Relaxed surfaces of InGa3Be2Sn2As8 (P2)

Miller indices refer to the conventional cell with roughly a = 5.7 Å, b = 11.4 Å, c = 5.7 Å, beta = 90.1°. A slab's termination, or an adsorbate's site, needn't be the most stable one. Unless it was free, the lattice is the bulk crystal's, which may come from another functional.

A (10-1) slab (24 As, 6 Be, 9 Ga, 3 In and 6 Sn atoms), relaxed in r2SCAN with the first 16 atoms held:
48
Lattice="8.0512 0 0 0 11.4322 0 0 0 24.8219" pbc="T T F"
As 1.934 9.906 11.197
As 2.244 4.331 11.411
As 5.848 4.331 11.397
Sn 0.02 5.723 11.404
Be 4.046 5.731 11.404
Ga 0.02 11.423 11.404
In 4.046 11.43 11.404
As 6.158 9.906 11.611
As 4.245 7.121 13.21
As 0.042 1.515 13.315
Ga 2.043 2.921 13.417
Ga 6.069 2.917 13.417
Sn 2.043 8.533 13.417
Be 6.069 8.502 13.417
As 4.045 1.515 13.52
As 7.894 7.121 13.625
As 5.943 9.815 7.064
As 1.802 4.173 7.219
As 6.245 4.253 7.203
As 2.154 9.598 7.274
In 0.097 11.034 7.739
Sn 4.002 5.37 7.814
Ga 3.978 11.007 7.82
Be 0.015 5.37 7.887
As 0.229 7.134 9.198
As 4.044 1.523 9.25
Ga 6.047 2.969 9.317
Be 2.02 8.567 9.326
Ga 2.022 2.94 9.356
Sn 6.068 8.535 9.361
As 8.049 1.54 9.459
As 3.835 7.189 9.646
As 5.985 9.985 15.192
As 1.819 4.349 15.423
As 6.293 4.337 15.429
Sn 4.059 5.707 15.435
Ga 4.06 0.05 15.53
In 0.046 0.06 15.534
Be 0.029 5.781 15.483
As 2.152 9.942 15.628
Be 2.095 8.154 16.933
Ga 2.028 2.523 17.021
Ga 6.089 2.522 17.027
Sn 6.177 8.157 17.009
As 0.299 6.933 17.471
As 4.064 1.337 17.656
As 3.921 7.039 17.693
As 0.03 1.407 17.832

A (10-1) slab (48 As, 12 Be, 18 Ga, 6 In and 12 Sn atoms), relaxed in r2SCAN with the first 34 atoms held:
96
Lattice="11.4322 0 0 0 16.1025 0 0 0 26.4211" pbc="T T F"
As 9.906 6.117 11.197
As 9.906 14.168 11.197
As 4.331 2.203 11.397
Be 5.731 4.005 11.404
In 11.43 4.005 11.404
As 4.331 5.808 11.411
Sn 5.723 8.031 11.404
Ga 11.423 8.031 11.404
As 4.331 10.254 11.397
Be 5.731 12.056 11.404
In 11.43 12.056 11.404
As 4.331 13.859 11.411
Sn 5.723 16.082 11.404
Ga 11.423 16.082 11.404
As 9.906 1.893 11.611
As 9.906 9.945 11.611
As 7.121 3.807 13.21
As 7.121 11.858 13.21
As 1.515 8.01 13.315
As 1.515 16.061 13.315
Ga 2.917 1.982 13.417
Be 8.502 1.982 13.417
Ga 2.921 6.008 13.417
Sn 8.533 6.008 13.417
Ga 2.917 10.033 13.417
Be 8.502 10.033 13.417
Ga 2.921 14.059 13.417
Sn 8.533 14.059 13.417
As 1.515 4.006 13.52
As 1.515 12.057 13.52
As 7.121 0.158 13.625
As 7.121 8.209 13.625
As 9.906 2.071 15.224
As 9.906 10.122 15.224
As 9.802 2.098 7.078
As 4.243 1.814 7.202
As 9.503 5.831 7.241
As 4.207 6.29 7.232
As 4.243 9.861 7.229
As 9.496 13.949 7.234
As 4.178 14.303 7.221
In 11.025 15.959 7.707
Sn 5.358 4.065 7.817
Ga 11.009 4.078 7.806
Be 5.405 8.076 7.937
Sn 5.361 12.099 7.875
Be 5.355 16.094 7.894
In 10.707 7.965 8.001
Ga 10.679 12.154 8.224
As 1.52 4.013 9.248
As 7.201 7.937 9.212
Sn 8.941 10.104 9.17
As 1.483 12.041 9.22
As 7.12 15.885 9.203
Ga 2.958 1.996 9.31
Ga 2.936 6.042 9.338
Be 8.504 6.042 9.319
Ga 2.945 10.039 9.327
Ga 2.93 14.071 9.339
Be 8.509 14.081 9.328
Sn 8.522 1.992 9.37
As 1.492 8.05 9.424
As 1.519 16.091 9.448
As 7.233 12.196 9.632
As 7.169 4.222 9.662
As 4.357 1.779 15.437
Sn 5.712 4.029 15.41
As 4.365 6.272 15.422
As 4.314 9.867 15.399
As 4.346 14.287 15.415
Ga 0.128 3.899 15.532
As 10.093 5.847 15.529
Be 5.749 8.118 15.472
Ga 0.036 12.013 15.517
Sn 5.755 12.061 15.464
In 0.037 16.07 15.515
Be 5.774 16.075 15.473
In 0.089 8.099 15.563
As 9.941 13.952 15.625
Be 8.154 14.05 16.925
Sn 8.122 1.713 17.038
Ga 2.538 1.94 17.031
Ga 2.538 6.032 17.014
Ga 2.537 10.033 17.04
Ga 2.514 14.074 17.004
Sn 8.338 10.13 17.374
As 6.849 15.733 17.513
Be 7.794 6.98 17.627
As 1.375 3.976 17.669
As 7.066 3.998 17.718
As 9.137 5.347 17.736
As 6.37 8.453 17.658
As 1.324 12.045 17.654
As 7.014 12.344 17.731
As 1.389 16.072 17.815
As 1.427 8.028 17.852

A (101) slab (24 As, 6 Be, 9 Ga, 3 In and 6 Sn atoms), relaxed in r2SCAN with the first 16 atoms held:
48
Lattice="8.0542 0 0 0 11.4322 0 0 0 24.8036" pbc="T T F"
As 4.045 4.331 11.196
As 0.218 9.906 11.308
Ga 2.024 2.917 11.406
Ga 6.051 2.921 11.406
Be 2.024 8.502 11.406
Sn 6.051 8.533 11.406
As 3.83 9.906 11.504
As 0.002 4.331 11.616
As 1.807 7.121 13.229
As 2.116 1.515 13.43
As 5.938 1.515 13.407
Be 0 5.731 13.419
Sn 4.027 5.723 13.419
In 0 11.43 13.419
Ga 4.027 11.423 13.419
As 6.247 7.121 13.608
As 4.27 9.987 7.026
As 0.027 4.438 7.105
As 7.88 10.057 7.197
As 4.047 4.552 7.311
Ga 2.069 3.312 7.844
Ga 6.028 3.306 7.846
Sn 2.067 8.895 7.761
Be 6.059 8.883 7.852
As 5.835 7.128 9.203
Be 4.052 5.677 9.326
Ga 0.022 11.362 9.299
In 4.045 11.365 9.297
As 1.935 1.471 9.397
As 6.158 1.457 9.409
Sn 0.008 5.749 9.387
As 2.255 7.085 9.609
As 0 4.26 15.175
As 4.248 9.884 15.365
Ga 2.013 2.864 15.511
Ga 6.025 2.884 15.477
Sn 2.011 8.53 15.458
Be 6.039 8.455 15.486
As 4.01 4.309 15.624
As 7.834 9.903 15.57
Be 4.014 6.082 16.937
Ga 8.028 0.412 17.001
Sn 7.924 6.081 17.006
In 4.046 0.392 17.077
As 5.772 7.336 17.494
As 1.89 1.671 17.681
As 6.158 1.752 17.67
As 2.16 7.149 17.686

A (021) slab (24 As, 6 Be, 9 Ga, 3 In and 6 Sn atoms), relaxed in r2SCAN with the first 16 atoms held:
48
Lattice="5.7086 0 0 -0.0041 16.1161 0 0 0 24.6681" pbc="T T F"
As 1.643 2.029 11.199
In 0 0.002 11.32
Sn -0.001 4.058 11.293
Be -0.002 8.048 11.332
As 1.271 9.94 11.251
As 1.488 13.984 11.325
Ga -0.003 12.042 11.367
As 1.413 6.258 11.503
As 4.292 7.865 13.121
Ga 2.853 2.008 13.33
As 4.064 4.139 13.322
Be 2.852 6.082 13.286
Sn 2.851 10.055 13.341
Ga 2.85 14.047 13.378
As 4.432 12.144 13.469
As 4.212 16.099 13.454
As 1.683 14.193 7.025
As 1.395 5.922 7.08
As 1.733 9.884 7.052
As 1.627 2.357 7.261
Sn 0.38 0.218 7.706
In 0.386 12.011 7.652
Be 0.35 4.088 7.81
Ga 0.392 7.995 7.76
As 4.274 3.847 9.096
Be 2.82 2.087 9.22
Ga 2.828 14.109 9.242
As 4.034 0.138 9.273
Sn 2.819 6.032 9.262
Ga 2.802 10.017 9.285
As 4.185 12.072 9.401
As 4.389 8.135 9.467
As 1.59 6.05 15.189
As 1.42 1.909 15.34
As 1.245 13.925 15.285
Sn 5.672 8.094 15.382
Be 5.676 12.03 15.41
Ga 5.697 16.034 15.439
In 5.621 4.059 15.465
As 1.42 10.268 15.54
Be 3.218 10.019 16.839
Sn 3.254 13.909 16.936
Ga 3.218 2.01 16.956
Ga 3.215 6.083 16.97
As 4.505 11.767 17.396
As 4.479 0.004 17.621
As 4.279 8.168 17.585
As 4.279 4.037 17.768

A (120) slab (24 As, 6 Be, 9 Ga, 3 In and 6 Sn atoms), relaxed in r2SCAN with the first 16 atoms held:
48
Lattice="5.6797 0 0 0.0041 16.1569 0 0 0 24.656" pbc="T T F"
As 1.28 10.233 11.209
Be 0.005 16.101 11.236
In 0.002 4.032 11.285
As 1.503 6.16 11.302
Ga 0.003 8.115 11.329
Be 0.004 12.123 11.297
As 1.145 14.106 11.279
As 1.345 1.793 11.371
As 4.337 0.081 13.085
Ga 2.841 2.01 13.3
Sn 2.843 10.1 13.312
As 4.543 12.107 13.28
Sn 2.844 14.105 13.277
As 4.181 4.051 13.413
Ga 2.842 6.101 13.351
As 4.406 7.998 13.447
As 1.693 10.258 7.035
As 1.426 14.271 7.032
As 1.533 5.772 7.081
As 1.186 1.959 7.159
In 0.42 8.037 7.588
Be 0.372 3.965 7.708
Ga 0.41 12.187 7.74
Be 0.37 16.134 7.724
Sn 2.802 1.99 9.141
As 4.305 4.129 9.077
Ga 2.794 6.052 9.134
Ga 2.817 10.122 9.221
Sn 2.832 14.149 9.218
As 4.504 16.152 9.303
As 4.174 8.086 9.37
As 4.359 12.025 9.455
As 1.436 2.106 15.348
As 1.224 6.21 15.261
As 1.118 10.085 15.345
Be 5.648 12.066 15.311
Ga 5.637 4.082 15.386
Be 5.645 8.105 15.352
As 1.332 13.898 15.434
In 5.597 16.121 15.407
Sn 3.175 10.188 16.914
Ga 3.204 14.131 16.923
Ga 3.195 1.993 16.968
Sn 3.098 6.061 17.032
As 4.613 12.227 17.419
As 4.608 8.111 17.472
As 4.495 3.959 17.623
As 4.27 16.137 17.733

A (11-1) slab (24 As, 6 Be, 9 Ga, 3 In and 6 Sn atoms), relaxed in r2SCAN with the first 19 atoms held:
48
Lattice="8.0512 0 0 4.0052 12.1207 0 0 0 25.5084" pbc="T T F"
Ga 2.023 2.083 10.741
Ga 6.049 2.086 10.742
As 5.939 9.412 10.968
As 10.163 9.275 11.358
Ga 4.026 10.774 11.667
In 8.051 10.78 11.67
As 8.25 6.116 11.941
As 3.848 5.978 12.333
Sn 6.049 7.379 12.606
Be 10.074 7.35 12.596
As 2.244 2.745 13.116
As 5.848 2.749 13.103
Be 4.046 4.067 13.574
Sn 8.072 4.06 13.572
As 4.047 11.577 13.976
As 8.05 11.508 14.17
Ga 2.043 0.748 14.54
Ga 6.069 0.745 14.539
As 9.985 8.074 14.767
As 9.939 10.584 7.079
As 6.174 10.345 7.199
As 4.242 7.318 8.09
In 4.093 11.512 8.112
Ga 7.997 11.487 8.19
Sn 10.113 8.575 8.79
Be 5.986 8.678 8.777
As 7.799 7.31 8.962
As 6.251 3.943 9.208
As 1.827 4.061 9.356
Sn 4.097 5.294 9.725
Be 8.001 5.262 9.765
As 4.042 0.796 10.147
As 8.061 0.714 10.352
As 6.186 7.99 15.159
In 4.02 9.441 15.537
Ga 8.132 9.459 15.544
As 4.109 4.909 15.725
Be 6.097 5.882 15.869
As 7.988 4.732 16.133
Be 8.093 2.623 16.818
Sn 10.111 6.331 16.793
As 1.946 1.508 16.923
As 6.236 1.451 16.901
Sn 4.128 2.948 17.496
Ga 6.048 11.328 17.733
Ga 10.136 11.298 17.761
As 8.09 10.009 17.977
As 4.07 9.989 18.155

A (111) slab (24 As, 6 Be, 9 Ga, 3 In and 6 Sn atoms), relaxed in r2SCAN with the first 19 atoms held:
48
Lattice="8.0542 0 0 -4.0067 12.1202 0 0 0 25.4726" pbc="T T F"
As 0.002 4.684 10.708
Ga 0.02 12.112 10.967
In 4.048 12.118 10.969
As 2.116 1.425 11.484
As 5.938 1.433 11.462
Sn -2.003 8.717 11.906
Be 2.024 8.688 11.895
As 0.218 10.045 12.269
As 3.83 9.98 12.454
Be 0 5.405 12.873
Sn 4.027 5.398 12.871
As 1.807 6.779 13.157
As -1.807 6.653 13.514
Ga 2.003 2.087 13.839
Ga 6.03 2.083 13.838
As -0.002 3.487 14.109
As 4.009 3.347 14.506
In 0 10.781 14.766
Ga 4.027 10.774 14.764
As 6.18 2.945 7.531
As 1.922 3.058 7.572
In 4.014 1.56 7.745
Ga 0.066 1.568 7.78
Sn 2.077 9.833 7.917
As 4.211 11.347 8.419
As -0.081 11.237 8.622
Sn 0.054 6.459 8.691
Be -2.008 10.148 8.661
As -2.114 8.032 9.35
Be 4.045 6.891 9.605
As 2.095 7.909 9.733
Ga 2.001 3.431 10.024
Ga 6.105 3.396 9.976
As 4.077 4.783 10.321
As 1.897 0.109 15.233
As 6.121 0.094 15.252
Be -2.101 7.469 15.684
Sn 2.065 7.487 15.751
As -0.22 8.638 16.233
As 4.22 8.855 16.256
As 5.728 5.426 16.554
Be 3.934 4.061 16.733
Sn 0.016 4.212 16.674
Ga 1.999 1.36 17.312
Ga 5.994 1.355 17.316
As 2.21 5.439 17.362
As 4 2.315 18.223
As -0.041 2.188 18.384
